Relaxed point defects in BaSrCu4O4 (I-4m2)

Each is one defect in a periodic cell, named by the atoms that it adds and removes. Nearby atoms may have rearranged, and its site needn't be the most stable one. Unless it was free, the lattice is the bulk crystal's, which may come from another functional.

One O vacancy (Ba5Cu20O19Sr5, charge +2), loosely relaxed in r2SCAN:
49
Lattice="0 0 9.8969 -8.4175 -2.8058 4.9484 2.8058 -8.4175 4.9484" pbc="T T T"
Sr -0.018 -3.084 2.464
Cu 1.357 -5.642 3.852
Ba -2.868 -2.781 4.927
O -0.031 -2.795 4.875
O -2.795 -5.594 4.965
O -5.672 -2.808 4.953
Cu 0.02 -4.244 5.989
Cu -0.01 -1.358 5.99
Cu 0.084 -7.001 6.111
Cu -5.683 -4.244 6.093
O -5.672 -5.661 7.238
O 0.137 -5.577 7.236
Sr -2.829 -5.606 7.389
O -2.873 -8.432 7.535
O -2.738 -2.804 7.53
Cu -1.495 -8.418 8.728
Cu -4.122 -2.794 8.718
Cu -4.224 -8.421 8.761
Cu -1.388 -2.792 8.758
Cu 1.642 -8.414 9.22
Cu -7.254 -2.8 9.226
Ba -0.049 -5.653 9.818
Ba -5.581 -5.567 9.848
O -2.815 -5.608 9.828
O -5.629 -8.424 9.938
O -0.104 -8.416 9.91
O -5.507 -2.789 9.907
O 0.01 -2.789 9.946
Cu -2.822 -7.041 10.978
Cu -2.787 -4.176 10.975
Cu -2.888 -9.814 11.076
Cu -2.73 -1.422 11.051
O -2.884 -8.392 12.209
O -8.378 -2.819 12.197
O -2.723 -2.829 12.208
Sr -0.036 -8.412 12.369
Sr -5.592 -8.156 12.358
Sr -5.573 -2.782 12.369
O 0.011 -5.693 12.508
O -5.616 -5.527 12.528
Cu -1.366 -5.628 13.722
Cu -6.958 -5.584 13.776
Cu -4.252 -5.587 13.757
O -5.603 -8.448 14.774
Ba -2.747 -8.424 14.829
O 0.038 -8.417 14.839
Ba 2.8 -8.413 14.796
Cu -5.599 -9.872 15.908
Cu -5.62 -6.975 15.855

One Ba vacancy (Ba4Cu20O20Sr5, charge -2), loosely relaxed in r2SCAN:
49
Lattice="0 0 9.8969 -8.4175 -2.8058 4.9484 2.8058 -8.4175 4.9484" pbc="T T T"
Sr 0.131 -2.404 2.333
Cu 1.345 -5.692 3.824
O 0.078 -2.888 4.808
Ba -2.743 -2.847 4.869
O -5.363 -2.743 4.924
Cu 0.054 -1.406 5.901
Cu -0.073 -7.065 6.049
Cu 0.016 -4.306 5.995
Cu -5.536 -4.169 6.043
O -0.089 -5.664 7.241
O -5.572 -5.56 7.246
Sr -2.788 -5.602 7.412
O -2.862 -8.365 7.581
O -2.75 -2.895 7.587
O 2.797 -8.397 7.766
Cu -1.511 -8.435 8.837
Cu -4.273 -8.344 8.758
Cu -1.357 -2.878 8.789
Cu -4.111 -2.785 8.822
Cu 1.385 -8.436 8.94
Cu -7.009 -2.759 8.938
O -5.684 -8.168 9.9
O -2.787 -5.628 9.903
O 0.067 -3.024 9.916
O -0.096 -8.483 10.03
Ba -0.027 -5.674 9.965
Ba -5.566 -5.551 9.959
O -5.518 -2.727 10.017
Cu -2.897 -9.783 11.007
Cu -2.712 -1.464 10.999
Cu -2.925 -7.056 11.081
Cu -2.667 -4.209 11.091
O -8.378 -2.798 12.021
Sr -5.742 -8.793 12.211
O -3.25 -8.457 12.211
O -2.37 -2.795 12.21
Sr 0.407 -8.547 12.508
O 0.027 -6.071 12.514
O -5.635 -5.17 12.519
Sr -5.97 -2.667 12.499
Cu -1.383 -5.742 13.628
Cu -6.965 -5.512 13.726
Cu -4.233 -5.482 13.657
O -5.679 -8.324 14.698
O -0.211 -8.488 14.816
Ba -2.877 -8.371 14.777
O -2.796 -5.607 14.823
Cu -5.624 -9.798 15.8
Cu -5.63 -6.912 15.892

One Sr vacancy (Ba5Cu20O20Sr4, charge -2), loosely relaxed in r2SCAN:
49
Lattice="0 0 9.8969 -8.4175 -2.8058 4.9484 2.8058 -8.4175 4.9484" pbc="T T T"
Sr 0.007 -2.955 2.492
O 0.062 -0.502 2.694
Cu 1.401 -5.634 3.497
Ba -2.789 -2.791 4.943
O -5.631 -2.779 4.98
O 0.042 -2.844 4.977
Cu -0.208 -7.036 6.032
Cu -0.135 -4.292 6.083
Cu -5.655 -4.174 6.194
Cu 0.045 -1.456 6.198
O -0.493 -5.673 7.196
O -2.691 -8.383 7.388
Sr -2.949 -5.574 7.402
O -5.671 -5.515 7.457
O 0.033 -0.114 7.455
O -2.814 -2.8 7.564
Cu -4.188 -8.399 8.439
Cu -1.34 -8.369 8.638
Cu 1.499 -8.554 8.767
Cu -6.995 -3.012 8.808
Cu -4.193 -2.809 8.78
Cu -1.451 -2.787 8.804
O -5.601 -8.406 9.599
Ba 0.235 -5.598 9.636
O -2.807 -5.589 9.821
O 0.043 -8.378 9.862
O -5.598 -2.791 9.96
O -0.029 -2.814 9.968
Ba -5.638 -10.983 10.123
Ba -5.606 -5.856 10.165
Cu -2.661 -9.744 11.032
Cu -2.604 -6.989 10.981
Cu -2.792 -4.17 10.984
Cu -2.822 -1.433 10.992
O -2.308 -8.358 12.142
O -2.821 -2.807 12.218
O -0.097 -5.676 12.339
Sr 0.138 -8.417 12.358
Sr -5.584 -2.667 12.382
O -5.678 -5.104 12.602
Cu -1.445 -5.65 13.591
Cu -4.297 -5.457 13.722
Cu -7.057 -5.415 13.747
Ba -3.047 -8.429 14.599
O 0.005 -8.432 14.775
O -2.835 -5.625 14.81
O -5.609 -8.424 15.143
Cu -5.593 -9.837 16.303
Cu -5.623 -7.017 16.308

One Cu vacancy (Ba5Cu19O20Sr5, charge -1), loosely relaxed in r2SCAN:
49
Lattice="0 0 9.8969 -8.4175 -2.8058 4.9484 2.8058 -8.4175 4.9484" pbc="T T T"
Sr 0.077 -2.42 2.512
Cu 1.337 -5.652 3.823
O -5.574 -2.79 4.897
Ba -2.8 -2.836 4.889
O 0.027 -2.841 4.917
O -2.809 -5.647 4.974
Cu -5.575 -4.222 6.035
Cu -0.051 -7.021 6.099
Cu 0.015 -4.26 6.095
Cu -0.038 -1.437 6.09
O -5.632 -5.562 7.276
O -0.067 -5.636 7.308
Sr -2.765 -5.627 7.415
O 2.649 -8.31 7.465
O -2.726 -2.898 7.524
O -2.865 -8.376 7.567
Cu 1.322 -8.358 8.693
Cu -1.347 -2.816 8.73
Cu -4.251 -8.354 8.763
Cu -1.478 -8.409 8.767
Cu -4.016 -2.839 8.828
O -0.048 -8.414 9.92
O -5.661 -8.326 9.942
O -2.805 -5.605 9.885
Ba -5.613 -5.482 9.896
O 0.037 -2.771 9.946
Ba -0.021 -5.546 9.966
O -5.318 -2.809 10.081
Cu -2.834 -9.778 10.981
Cu -2.862 -7.034 11.043
Cu -2.736 -1.444 11.02
Cu -2.712 -4.192 11.082
O -2.963 -8.441 12.213
O 2.735 -8.44 12.184
O -2.507 -2.794 12.241
Sr -5.621 -8.575 12.394
Sr -0.014 -8.514 12.354
Sr -5.721 -2.787 12.377
O -0.005 -5.984 12.528
O -5.607 -5.451 12.516
Cu -1.391 -5.735 13.698
Cu -6.962 -5.558 13.729
Cu -4.22 -5.594 13.696
Ba -2.841 -8.574 14.807
O -5.623 -8.397 14.838
O -0.037 -8.43 14.807
Ba 2.777 -8.357 14.806
Cu -5.669 -9.82 15.996
Cu -5.619 -6.961 15.992

One interstitial O atom (Ba5Cu20O21Sr5, charge -2), loosely relaxed in r2SCAN:
51
Lattice="0 0 9.8969 -8.4175 -2.8058 4.9484 2.8058 -8.4175 4.9484" pbc="T T T"
Sr 0.3 -2.824 2.506
O 0.036 -0.156 2.613
Cu 1.415 -5.65 3.861
Ba -2.993 -2.926 4.53
O -2.782 -5.579 4.917
O 0.027 -2.862 4.927
O -5.803 -2.815 4.916
Cu -0.127 -7.011 6.005
Cu -0.043 -4.289 6.076
Cu -5.614 -4.25 6.061
Cu -0.089 -1.466 6.088
O -0.117 -5.695 7.274
O -5.448 -5.609 7.298
O -0.173 -0.068 7.265
Sr -2.868 -5.491 7.396
O -2.891 -8.195 7.526
O -2.826 -2.821 7.471
Cu 1.421 -8.533 8.738
Cu -1.475 -8.317 8.685
Cu -7.011 -2.792 8.744
Cu -1.45 -2.786 8.71
Cu -4.193 -2.729 8.708
Cu -4.222 -8.268 8.802
O -0.048 -8.424 9.826
O -2.806 -5.552 9.882
Ba -0.101 -5.524 9.913
O 0.009 -2.719 9.859
O -5.61 -2.616 9.881
Ba -0.097 -0.072 9.875
O -5.601 -8.417 9.987
Ba -5.481 -5.423 10.302
Cu -2.701 -1.377 10.929
Cu -2.837 -9.814 10.999
Cu -2.768 -7.019 10.998
Cu -2.694 -4.075 11.137
O -1.997 -2.567 12.099
O -2.615 -8.433 12.157
Sr -0.043 -8.522 12.271
O -4.377 -4.026 12.342
Sr -5.953 -2.441 12.335
Sr -5.826 -8.722 12.389
O 0.087 -5.762 12.509
O -5.715 -6.434 12.602
Cu -4.257 -5.674 13.568
Cu -6.971 -5.792 13.712
Cu -1.327 -5.633 13.672
O -0.167 -8.396 14.703
Ba -2.931 -8.267 14.729
O -5.707 -8.469 14.862
Cu -5.765 -9.925 15.94
Cu -5.592 -7.008 15.994

One interstitial Ba atom (Ba6Cu20O20Sr5, charge +2), loosely relaxed in r2SCAN:
51
Lattice="0 0 9.8969 -8.4175 -2.8058 4.9484 2.8058 -8.4175 4.9484" pbc="T T T"
Sr 0.077 -2.779 2.482
Cu 1.385 -5.581 3.881
O -5.716 -2.804 4.842
O 0.043 -2.754 4.888
Ba 2.746 -8.402 5.009
O -2.829 -5.671 5.024
Ba -2.872 -2.761 4.964
Cu -5.646 -4.272 5.952
Cu -0.008 -4.219 5.992
Cu -0.047 -6.976 6.06
Cu -0.075 -1.356 6.067
Cu 0.101 -9.27 7.089
O -5.6 -5.581 7.244
O -0.016 -5.57 7.234
Sr -2.814 -5.737 7.45
O -2.834 -3.256 7.453
O -2.796 -8.59 7.581
O 2.718 -8.319 7.659
Cu -4.824 -2.967 7.805
Cu -0.909 -2.904 7.828
Cu -4.162 -8.466 8.792
Cu -1.457 -8.448 8.823
Cu -7.093 -2.793 8.825
Cu 1.391 -8.341 8.921
O -0.191 -2.762 9.744
O -5.521 -2.84 9.772
O -5.582 -8.407 9.948
Ba -5.586 -5.628 9.912
Ba -0.061 -5.531 9.899
Ba -2.9 -2.766 9.917
O -0.075 -8.318 10.033
O -2.83 -5.47 10.085
Cu -2.823 -9.827 10.996
Cu -2.807 -7.045 11.038
Cu -2.722 -4.736 11.985
O -2.725 -8.464 12.198
O 2.695 -8.395 12.23
Sr -5.867 -2.822 12.331
Sr -5.687 -8.401 12.385
Sr -0.036 -8.17 12.43
O -2.391 -2.816 12.382
O 0.004 -5.576 12.578
O -5.63 -5.538 12.566
Cu -7.028 -5.564 13.751
Cu -4.243 -5.581 13.752
Cu -1.356 -5.594 13.826
O -5.654 -8.398 14.818
Ba -2.876 -8.44 14.825
O -0.058 -8.553 15.018
Cu -5.687 -9.828 15.961
Cu -5.631 -6.967 15.956

One interstitial Sr atom (Ba5Cu20O20Sr6, charge +2), loosely relaxed in r2SCAN:
51
Lattice="0 0 9.8969 -8.4175 -2.8058 4.9484 2.8058 -8.4175 4.9484" pbc="T T T"
Sr 0.066 -2.781 2.461
Cu 1.35 -5.63 3.875
O -5.71 -2.81 4.864
Ba -2.868 -2.795 4.946
O 0.033 -2.799 4.885
Ba 2.715 -8.438 5.008
O -2.832 -5.66 5.035
Cu -0.06 -7.055 6.035
Cu -5.64 -4.238 6.025
Cu -0.03 -4.239 6.03
Cu -0.038 -1.371 6.042
Cu 0.053 -9.302 7.038
O -0.066 -5.639 7.211
O -5.604 -5.586 7.268
Sr -2.819 -5.663 7.454
O -2.842 -2.913 7.53
O -2.828 -8.46 7.591
Cu -4.794 -2.818 7.848
Cu -0.918 -2.828 7.844
Cu -4.196 -8.425 8.806
Cu -1.452 -8.426 8.799
Cu 1.415 -8.385 8.873
Cu -7.012 -2.808 8.887
O -5.394 -2.83 9.814
O -0.254 -2.801 9.763
Ba -5.594 -5.638 9.934
Ba -0.044 -5.565 9.89
Sr -2.847 -2.801 9.916
O -5.625 -8.42 9.955
O -0.049 -8.366 9.99
O -2.822 -5.365 10.037
Cu -2.833 -9.801 10.978
Cu -2.81 -6.964 10.995
Cu -2.765 -4.725 12.001
O -2.8 -8.4 12.146
O 2.74 -8.411 12.211
O -2.483 -2.805 12.287
Sr -5.632 -8.442 12.388
Sr -0.02 -8.352 12.418
Sr -5.81 -2.796 12.356
O -5.606 -11.182 12.637
O -0.019 -5.684 12.563
O -5.657 -5.516 12.597
Cu -7.074 -5.578 13.762
Cu -4.258 -5.584 13.767
Cu -1.376 -5.641 13.803
O -5.641 -8.392 14.821
Ba -2.84 -8.441 14.816
O -0.062 -8.67 15.001
Cu -5.662 -9.834 15.953
Cu -5.625 -6.959 15.96

One interstitial Cu atom (Ba5Cu21O20Sr5, charge +1), loosely relaxed in r2SCAN:
51
Lattice="0 0 9.8969 -8.4175 -2.8058 4.9484 2.8058 -8.4175 4.9484" pbc="T T T"
Sr -0.013 -2.794 2.442
O -0.043 -0.045 2.593
Cu 1.369 -5.585 3.817
O -5.637 -2.835 4.917
Ba -2.84 -2.752 4.875
O -0.065 -2.813 4.891
O -2.783 -5.618 5.051
Cu 0.001 -6.968 6.079
Cu -5.661 -4.208 6.137
Cu -0.02 -4.21 6.088
Cu -0.057 -1.392 6.06
O -5.733 -5.61 7.316
O 0.075 -5.591 7.277
Sr -2.848 -5.586 7.4
O -2.844 -8.468 7.525
O -2.855 -2.731 7.477
Cu -4.262 -2.792 8.646
Cu -1.446 -2.78 8.644
Cu -4.214 -8.407 8.735
Cu -1.464 -8.412 8.721
Cu 1.372 -8.412 8.726
Cu -7.073 -2.821 8.732
O -2.829 -5.645 9.75
O -0.056 -2.804 9.847
O -5.617 -8.389 9.92
O -0.05 -8.383 9.893
Ba -5.7 -5.605 9.919
Ba -0.017 -5.601 9.878
O -5.635 -2.804 9.872
Cu -2.81 -3.914 10.48
Cu -2.838 -7.052 10.929
Cu -2.831 -9.811 11.002
Cu -2.861 -1.415 11.006
O -2.93 -2.908 12.094
O -2.854 -8.399 12.163
O 2.741 -8.421 12.194
Sr -0.01 -8.38 12.348
Cu -3.274 -5.133 12.35
Sr -5.682 -2.751 12.347
Sr -5.614 -8.443 12.368
O -0.031 -5.594 12.534
O -5.522 -5.505 12.592
Cu -7.02 -5.568 13.667
Cu -1.371 -5.597 13.774
Cu -4.503 -5.615 14.195
O -5.625 -8.389 14.824
Ba -2.822 -8.413 14.796
O -0.041 -8.391 14.812
Ba 2.761 -8.396 14.812
Cu -5.643 -9.831 15.963
Cu -5.649 -7.008 16.036

Ba in place of one Cu atom (Ba6Cu19O20Sr5, charge +1), loosely relaxed in r2SCAN:
50
Lattice="0 0 9.8969 -8.4175 -2.8058 4.9484 2.8058 -8.4175 4.9484" pbc="T T T"
Ba 0.003 -0.014 0.016
Sr -0.128 -3.291 2.439
Cu 1.327 -5.692 3.82
O 0.197 -2.599 4.816
O -5.499 -2.808 4.895
O -2.843 -5.574 5.008
Ba -2.765 -2.777 4.954
Cu -5.646 -4.321 5.928
Cu 0.065 -4.105 5.913
Cu 0.071 -6.943 6.081
Cu 0.049 -1.429 6.238
O -0.056 -5.437 7.172
O 2.218 -7.717 7.331
O -6.021 -5.496 7.298
Sr -2.568 -5.559 7.418
O -2.856 -8.302 7.555
O -2.645 -2.86 7.558
Cu 0.929 -8.327 8.436
Ba -7.093 -3.117 8.489
Cu -4.294 -8.419 8.646
Cu -1.26 -2.856 8.748
Cu -1.593 -8.423 8.863
Cu -3.866 -2.804 8.917
Ba 0.118 -5.727 9.835
O -5.643 -8.412 9.885
Ba -5.384 -5.725 9.879
O -2.649 -5.735 9.896
O -0.118 -8.514 9.959
O 0.102 -2.879 9.967
O -5.264 -2.702 10.065
Cu -2.84 -9.81 10.984
Cu -2.734 -4.261 10.992
Cu -2.784 -7.133 11.104
Cu -2.729 -1.45 11.096
O -2.72 -2.903 12.229
O -3.077 -8.538 12.264
O 2.699 -8.42 12.3
Sr 0.069 -8.479 12.406
Sr -5.677 -8.186 12.365
Sr -5.511 -2.826 12.387
O -0.065 -5.824 12.513
O -5.594 -5.466 12.48
Cu -6.941 -5.554 13.716
Cu -4.248 -5.544 13.732
Cu -1.418 -5.712 13.759
O -5.489 -8.409 14.941
Ba -2.73 -8.384 14.883
O 0.043 -8.439 14.863
Cu -5.662 -6.961 16.1
Cu -5.574 -9.759 16.18

Sr in place of one Cu atom (Ba5Cu19O20Sr6, charge +1), loosely relaxed in r2SCAN:
50
Lattice="0 0 9.8969 -8.4175 -2.8058 4.9484 2.8058 -8.4175 4.9484" pbc="T T T"
Sr -0.201 -3.269 2.44
Cu 1.34 -5.696 3.803
O 0.218 -2.564 4.804
O -5.496 -2.797 4.884
O -2.848 -5.578 5.003
Ba -2.776 -2.78 4.962
Cu 0.103 -4.07 5.915
Cu 0.046 -6.909 6.044
Cu -5.672 -4.267 5.965
Cu 0.038 -1.37 6.192
O 0.006 -5.426 7.156
O -6.101 -5.414 7.334
O 2.426 -7.828 7.416
Sr -2.547 -5.57 7.397
O -2.834 -8.265 7.558
O -2.678 -2.861 7.556
Cu 1.079 -8.33 8.509
Sr -7.076 -3.297 8.528
Cu -4.266 -8.425 8.655
Cu -1.532 -8.415 8.821
Cu -1.308 -2.857 8.762
Cu -3.939 -2.828 8.876
Ba 0.116 -5.716 9.827
O -5.633 -8.456 9.881
O -0.08 -8.502 9.943
Ba -5.387 -5.785 9.909
O -2.643 -5.708 9.885
Ba -0.008 -0.043 9.917
O 0.068 -2.887 9.964
O -5.36 -2.767 10.003
Cu -2.83 -9.823 11.005
Cu -2.756 -4.236 10.976
Cu -2.754 -7.121 11.075
Cu -2.776 -1.421 11.093
O -2.794 -2.882 12.217
O -3.002 -8.511 12.253
O 2.672 -8.391 12.277
Sr 0.032 -8.474 12.404
Sr -5.636 -8.263 12.369
Sr -5.518 -2.873 12.361
O -0.069 -5.795 12.512
O -5.608 -5.523 12.491
Cu -6.964 -5.593 13.72
Cu -4.258 -5.573 13.737
Cu -1.42 -5.7 13.762
Ba -2.759 -8.41 14.898
O 0.025 -8.415 14.863
O -5.508 -8.321 14.98
Cu -5.69 -6.88 16.146
Cu -5.588 -9.721 16.17

Cu in place of one Ba atom (Ba4Cu21O20Sr5, charge -1), loosely relaxed in r2SCAN:
50
Lattice="0 0 9.8969 -8.4175 -2.8058 4.9484 2.8058 -8.4175 4.9484" pbc="T T T"
Sr 0.105 -2.372 2.33
Cu 1.362 -5.818 3.731
Ba -2.714 -2.873 4.85
O -5.35 -2.781 4.944
O 0.026 -2.799 4.921
O -2.772 -5.639 4.961
Cu 0.057 -7.017 5.959
Cu 0.003 -4.258 6.069
Cu -5.551 -4.202 6.056
Cu 0.012 -1.412 6.154
O -0.086 -5.691 7.221
O -5.638 -5.569 7.274
Sr -2.802 -5.569 7.433
O -2.879 -8.365 7.594
O -2.827 -2.835 7.556
Cu -1.365 -2.721 8.697
Cu -4.292 -8.399 8.772
Cu -1.498 -8.415 8.792
Cu 1.457 -8.406 8.924
Cu -4.113 -2.814 8.867
Cu -6.99 -2.755 8.98
O -0.059 -8.462 9.927
O -5.724 -8.247 9.893
O -2.828 -5.594 9.902
Ba -0.014 -5.602 9.925
O 0.021 -2.947 9.893
Ba -5.638 -5.598 9.955
O -5.505 -2.736 10.057
Cu -2.616 -1.424 10.903
Cu -2.959 -9.807 10.961
Cu -2.958 -7.023 11.056
Cu -2.723 -4.155 11.056
Sr -0.487 -8.579 12.237
O -3.091 -8.454 12.216
O -2.496 -2.728 12.176
Sr -5.671 -8.731 12.263
O -8.219 -2.805 12.304
O -0.041 -6.102 12.463
O -5.599 -5.301 12.537
Sr -5.758 -2.742 12.507
O -5.551 -11.159 12.713
Cu -1.368 -5.747 13.659
Cu -4.215 -5.553 13.703
Cu -6.976 -5.519 13.722
Cu 1.861 -8.442 13.796
O 0.164 -8.432 14.674
O -5.633 -8.413 14.824
Ba -2.876 -8.384 14.911
Cu -5.631 -9.814 16.04
Cu -5.64 -6.961 15.973

Cu in place of one Sr atom (Ba5Cu21O20Sr4, charge -1), loosely relaxed in r2SCAN:
50
Lattice="0 0 9.8969 -8.4175 -2.8058 4.9484 2.8058 -8.4175 4.9484" pbc="T T T"
Sr -0.031 -2.978 2.506
O 0.066 -0.516 2.662
Cu 1.511 -5.655 3.617
Ba -2.868 -2.746 4.92
O -5.703 -2.785 4.961
O -0.081 -2.721 4.957
Ba 2.761 -8.417 5.123
Cu -0.265 -7.213 6.077
Cu -0.204 -4.097 6.138
Cu -5.633 -4.14 6.221
Cu -0.015 -1.356 6.18
Cu 1.541 -5.672 6.282
O -0.179 -5.673 7.13
Sr -2.897 -5.595 7.375
O -2.778 -8.326 7.473
O -5.561 -5.482 7.475
O -2.782 -2.904 7.547
Cu -1.353 -8.343 8.632
Cu 1.49 -8.523 8.702
Cu -6.988 -2.984 8.75
Cu -4.103 -8.378 8.764
Cu -1.4 -2.858 8.752
Cu -4.168 -2.828 8.763
Ba 0.217 -5.613 9.717
O 0.05 -8.357 9.83
O -2.804 -5.603 9.791
O -5.582 -8.427 9.9
O -5.599 -2.774 9.927
O 0.015 -2.844 9.933
Ba -5.596 -5.657 10.12
Cu -2.652 -7.028 10.925
Cu -2.744 -9.735 10.998
Cu -2.75 -4.232 11.005
Cu -2.862 -1.536 10.987
O -2.333 -8.368 12.114
O -2.7 -2.874 12.229
Sr 0.096 -8.409 12.349
O 0.03 -5.707 12.429
O -8.379 -2.859 12.409
Sr -5.659 -2.619 12.364
O -5.619 -5.052 12.595
Cu -1.362 -5.661 13.631
Cu -6.998 -5.454 13.709
Cu -4.228 -5.434 13.695
Ba -3.107 -8.436 14.566
O -0.179 -8.561 14.756
O -2.776 -5.623 14.807
O -5.65 -8.371 15.187
Cu -5.62 -9.769 16.345
Cu -5.616 -6.974 16.341
